Relaxed surfaces of OsIr (P-3m1)

Miller indices refer to the conventional cell with roughly a = 2.7 Å, c = 8.7 Å. A slab's termination, or an adsorbate's site, needn't be the most stable one. Unless it was free, the lattice is the bulk crystal's, which may come from another functional.

A (0001) slab (2 Ir and 2 Os atoms), relaxed in r2SCAN:
4
Lattice="2.7371 0 0 -1.3685 2.3704 0 0 0 20.8138" pbc="T T F"
Ir 0 1.58 7.213
Os 1.369 0.79 9.359
Os 0 1.58 11.455
Ir 1.369 0.79 13.601

A (0001) slab with N added as an adsorbate (14 Ir, 1 N and 14 Os atoms), relaxed in r2SCAN with the first 14 atoms held:
29
Lattice="-1.3685 7.1111 0 -6.8426 2.3704 0 0 0 20.8138" pbc="T T F"
Ir -2.737 1.58 5.963
Ir -6.843 3.951 5.963
Ir -4.106 3.951 5.963
Ir -1.369 3.951 5.963
Ir -5.474 6.321 5.963
Ir -2.737 6.321 5.963
Ir -6.843 8.691 5.963
Os -1.369 0.79 8.109
Os -5.474 3.16 8.109
Os -2.737 3.16 8.109
Os -6.843 5.531 8.109
Os -4.106 5.531 8.109
Os -1.369 5.531 8.109
Os -5.474 7.901 8.109
Os -2.733 1.595 10.212
Os -4.102 3.943 10.212
Os -6.838 3.958 10.212
Os -1.369 3.951 10.156
Os -5.489 6.317 10.212
Os -2.726 6.31 10.212
Os -6.851 8.692 10.212
Ir -1.363 0.715 12.352
Ir -2.787 3.132 12.424
Ir -5.474 3.16 12.371
Ir -6.793 5.502 12.424
Ir -4.173 5.564 12.352
Ir -1.369 5.588 12.424
Ir -5.412 7.943 12.352
N -1.369 3.95 13.469

A (0001) slab with N added as an adsorbate (14 Ir, 1 N and 14 Os atoms), relaxed in r2SCAN with the first 14 atoms held:
29
Lattice="-1.3685 7.1111 0 -6.8426 2.3704 0 0 0 20.8138" pbc="T T F"
Ir -2.737 1.58 5.963
Ir -6.843 3.951 5.963
Ir -4.106 3.951 5.963
Ir -1.369 3.951 5.963
Ir -5.474 6.321 5.963
Ir -2.737 6.321 5.963
Ir -6.843 8.691 5.963
Os -1.369 0.79 8.109
Os -5.474 3.16 8.109
Os -2.737 3.16 8.109
Os -6.843 5.531 8.109
Os -4.106 5.531 8.109
Os -1.369 5.531 8.109
Os -5.474 7.901 8.109
Os -2.747 1.591 10.194
Os -1.373 3.936 10.194
Os -6.838 3.953 10.202
Os -4.091 3.954 10.194
Os -5.474 6.321 10.214
Os -2.742 6.324 10.202
Os -6.843 8.686 10.202
Ir -2.737 3.16 12.34
Ir -1.352 0.77 12.442
Ir -5.5 3.157 12.442
Ir -4.185 5.47 12.361
Ir -6.856 5.63 12.361
Ir -1.359 5.555 12.442
Ir -5.381 7.863 12.361
N 0 0 13.662

A (0001) slab with O added as an adsorbate (14 Ir, 1 O and 14 Os atoms), relaxed in r2SCAN with the first 14 atoms held:
29
Lattice="-1.3685 7.1111 0 -6.8426 2.3704 0 0 0 20.8138" pbc="T T F"
Ir -2.737 1.58 5.963
Ir -6.843 3.951 5.963
Ir -4.106 3.951 5.963
Ir -1.369 3.951 5.963
Ir -5.474 6.321 5.963
Ir -2.737 6.321 5.963
Ir -6.843 8.691 5.963
Os -1.369 0.79 8.109
Os -5.474 3.16 8.109
Os -2.737 3.16 8.109
Os -6.843 5.531 8.109
Os -4.106 5.531 8.109
Os -1.369 5.531 8.109
Os -5.474 7.901 8.109
Os -2.752 1.591 10.21
Os -1.37 3.932 10.21
Os -6.837 3.969 10.199
Os -4.089 3.958 10.21
Os -5.474 6.321 10.209
Os -2.756 6.317 10.199
Os -6.83 8.677 10.199
Ir -2.737 3.16 12.347
Ir -1.343 0.758 12.368
Ir -5.514 3.154 12.368
Ir -4.16 5.489 12.357
Ir -6.852 5.599 12.357
Ir -1.354 5.569 12.368
Ir -5.411 7.875 12.357
O 0 0 13.754

A (0001) slab with O added as an adsorbate (14 Ir, 1 O and 14 Os atoms), relaxed in r2SCAN with the first 14 atoms held:
29
Lattice="-1.3685 7.1111 0 -6.8426 2.3704 0 0 0 20.8138" pbc="T T F"
Ir -2.737 1.58 5.963
Ir -6.843 3.951 5.963
Ir -4.106 3.951 5.963
Ir -1.369 3.951 5.963
Ir -5.474 6.321 5.963
Ir -2.737 6.321 5.963
Ir -6.843 8.691 5.963
Os -1.369 0.79 8.109
Os -5.474 3.16 8.109
Os -2.737 3.16 8.109
Os -6.843 5.531 8.109
Os -4.106 5.531 8.109
Os -1.369 5.531 8.109
Os -5.474 7.901 8.109
Os -2.745 1.58 10.21
Os -4.111 3.939 10.214
Os -6.83 3.952 10.214
Os -1.369 3.951 10.165
Os -5.47 6.314 10.21
Os -2.733 6.328 10.21
Os -6.85 8.702 10.214
Ir -1.358 0.735 12.347
Ir -4.158 5.549 12.347
Ir -5.432 7.938 12.347
Ir -5.474 3.16 12.354
Ir -2.708 3.16 12.38
Ir -1.383 5.506 12.38
Ir -6.856 5.556 12.38
O -1.369 3.951 13.741
